Relaxed structures from a DFT study of ZnEt2 adsorbed on amorphous InGaZnO4 with 6.9 OH per nm²

They can include metastable forms and reference structures, such as a clean host or a free molecule. Learned potentials proposed many of the starting structures, and made any amorphous part.

A slab (Ga24H28In24O110Zn24), relaxed in r2SCAN+rVV10 with the first 98 atoms held:
210
Lattice="15.4868 0 0 -0.1021 15.0352 0 0 0 29" pbc="T T F"
H 13.029 4.179 5.038
H 4.184 5.554 5
H 5.234 11.696 5.038
H 11.877 13.072 5
O 13.683 4.069 5.732
H 7.177 4.803 5.737
O 5.889 11.587 5.732
H 14.87 12.321 5.737
O 4.207 5.426 5.95
O 11.899 12.943 5.95
O 13.053 0.759 6.05
H 0.749 6.621 6.134
O 5.259 8.277 6.05
H 8.441 14.139 6.134
O 7.815 4.482 6.381
O 0.02 12 6.381
H 9.416 5.014 6.561
H 1.622 12.531 6.561
Zn 7.619 2.545 6.902
Zn 15.311 10.063 6.902
O 5.814 2.281 7.016
Zn 14.177 5.475 7.03
O 0.263 6.619 6.963
O 13.507 9.799 7.016
Zn 6.383 12.993 7.03
O 7.955 14.137 6.963
In 13.474 2.422 7.124
Zn 4.81 3.884 7.088
Ga 4.793 6.894 7.071
In 5.679 9.94 7.124
Zn 12.502 11.401 7.088
Ga 12.486 14.412 7.071
O 10.194 4.968 7.162
O 2.399 12.485 7.162
O 9.234 1.816 7.442
O 1.44 9.334 7.442
O 5.685 5.521 8.051
O 12.799 6.346 8.114
O 13.377 13.039 8.051
O 5.005 13.863 8.114
O 3.44 1.095 8.243
Ga 9.948 3.357 8.173
Zn 7.566 5.383 8.236
O 11.132 8.613 8.243
Ga 2.154 10.875 8.173
Zn 15.258 12.901 8.236
O 14.334 3.949 8.269
O 6.54 11.467 8.269
O 11.721 3.012 8.376
O 3.424 4.023 8.447
H 2.582 4.517 8.396
In 10.544 6.698 8.402
O 3.55 7.158 8.45
O 3.927 10.53 8.376
O 11.116 11.54 8.447
H 10.275 12.035 8.396
In 2.75 14.216 8.402
O 11.243 14.675 8.45
In 5.529 0.868 8.578
In 1.426 7.387 8.645
In 13.221 8.385 8.578
In 9.118 14.905 8.645
O 13.867 1.059 8.787
O 6.073 8.577 8.787
O 8.496 6.919 8.881
O 0.701 14.437 8.881
O 8.463 3.826 9.243
O 0.668 11.343 9.243
O 7.379 0.467 9.582
In 12.734 4.636 9.6
O 1.461 5.46 9.619
O 15.071 7.985 9.582
In 4.939 12.153 9.6
O 9.153 12.978 9.619
Ga 15.463 0.855 9.681
O 1.015 2.371 9.734
Zn 0.083 4.048 9.749
Ga 7.668 8.373 9.681
O 8.707 9.889 9.734
Zn 7.775 11.566 9.749
In 12.019 1.399 9.783
In 4.501 5.53 9.838
In 4.225 8.917 9.783
In 12.194 13.047 9.838
In 3.087 2.375 9.89
In 10.779 9.893 9.89
O 10.985 5.633 10.12
O 3.19 13.151 10.12
O 5.166 2.21 10.183
O 12.858 9.728 10.183
O 9.916 1.225 10.385
Zn 8.12 2.108 10.381
O 2.121 8.743 10.385
Zn 0.326 9.626 10.381
Zn 7.973 4.783 10.968
O 14.294 5.046 10.964
Zn 0.179 12.3 10.968
O 6.499 12.564 10.964
O 6.311 5.729 10.879
O 14.004 13.247 10.879
O 12.491 3 10.971
O 4.696 10.518 10.971
O 2.744 0.629 11.115
O 10.436 8.147 11.115
O 3.536 4.281 11.211
O 11.228 11.799 11.211
Zn 14.954 6.872 11.29
Zn 7.16 14.39 11.291
Ga 1.908 5.074 11.435
O 4.293 7.416 11.435
Ga 9.6 12.591 11.435
O 11.985 14.933 11.436
O 15.101 0.849 11.521
O 7.306 8.367 11.521
O 7.451 2.981 11.901
Ga 10.602 6.368 11.862
O 15.144 10.499 11.902
Ga 2.808 13.886 11.863
Ga 10.364 0.484 12.086
Ga 6.085 7.102 12.08
Ga 2.57 8.002 12.087
Ga 13.778 14.619 12.081
O 0.904 3.705 12.191
O 1.344 6.643 12.213
O 8.596 11.223 12.191
O 9.037 14.16 12.214
In 5.426 2.313 12.279
O 9.209 5.16 12.326
In 13.118 9.831 12.278
O 1.415 12.678 12.326
In 1.455 1.619 12.443
In 9.148 9.137 12.442
In 13.263 3.89 12.6
In 5.469 11.408 12.599
O 6.266 0.362 12.658
O 13.958 7.88 12.657
O 12.038 5.626 12.885
O 4.244 13.144 12.885
Zn 8.925 3.355 13.148
Zn 1.131 10.873 13.148
O 10.21 1.947 13.173
O 2.418 9.466 13.174
O 3.515 2.259 13.529
O 9.798 7.348 13.454
O 11.208 9.777 13.528
O 2.004 14.866 13.454
O 5.527 3.827 13.836
Ga 13.352 6.571 13.762
O 6.667 6.939 13.824
O 13.218 11.347 13.834
Ga 5.559 14.088 13.762
O 14.357 14.457 13.825
Ga 0.573 4.098 13.996
O 14.478 5.051 14.01
Ga 8.266 11.615 13.996
O 6.684 12.567 14.011
O 13.055 2.394 14.067
O 5.263 9.909 14.065
Zn 8.511 6.098 14.186
Zn 0.716 13.616 14.185
H 6.389 3.949 14.29
H 14.08 11.47 14.287
O 0.672 2.275 14.436
O 3.721 7.405 14.424
O 8.366 9.792 14.437
O 11.414 14.927 14.433
O 2.182 4.735 14.544
O 9.876 12.254 14.541
Ga 11.417 1.733 14.559
Ga 3.626 9.247 14.558
Zn 14.54 1.335 14.726
Ga 3.859 3.719 14.749
O 8.129 4.234 14.734
Zn 6.748 8.852 14.727
Ga 11.551 11.237 14.748
O 0.334 11.752 14.734
In 2.866 0.804 15.091
In 10.557 8.323 15.091
Zn 5.435 6.445 15.222
Zn 13.127 13.964 15.225
O 12.511 7.297 15.275
O 4.717 14.814 15.275
Ga 2.722 6.242 15.48
Ga 10.412 13.759 15.48
H 8.527 3.953 15.567
H 0.725 11.474 15.569
H 5.407 0.263 15.866
O 4.236 5.188 15.941
H 13.098 7.782 15.866
O 11.927 12.706 15.942
O 9.184 7.027 16.011
O 1.391 14.543 16.011
O 10.624 2.334 16.079
O 2.843 9.834 16.089
O 3.667 2.418 16.186
O 11.359 9.937 16.186
O 14.133 0.311 16.345
O 6.332 7.83 16.343
O 1.499 7.009 16.527
H 8.456 7.386 16.537
O 9.182 14.521 16.523
H 0.661 14.903 16.534
H 11.146 2.987 16.554
H 3.362 10.494 16.557
H 9.512 0.417 16.652
H 1.734 7.938 16.658
H 3.359 2.781 17.022
H 5.815 8.228 17.048
H 11.051 10.301 17.02
H 13.621 0.708 17.054

The free adsorbate (C4H10Zn), relaxed in r2SCAN+rVV10:
15
C4H10Zn
Zn 0.188 0.021 0.348
C -0.567 -2.788 0.086
C 0.64 -1.851 0.221
H -0.263 -3.837 0.018
H -1.243 -2.706 0.939
H -1.155 -2.568 -0.808
H 1.315 -1.986 -0.632
H 1.227 -2.123 1.105
C 0.243 2.752 -0.693
C -0.273 1.892 0.467
H -0.151 2.416 -1.655
H -0.041 3.803 -0.581
H 1.332 2.723 -0.768
H 0.11 2.279 1.418
H -1.363 1.974 0.536
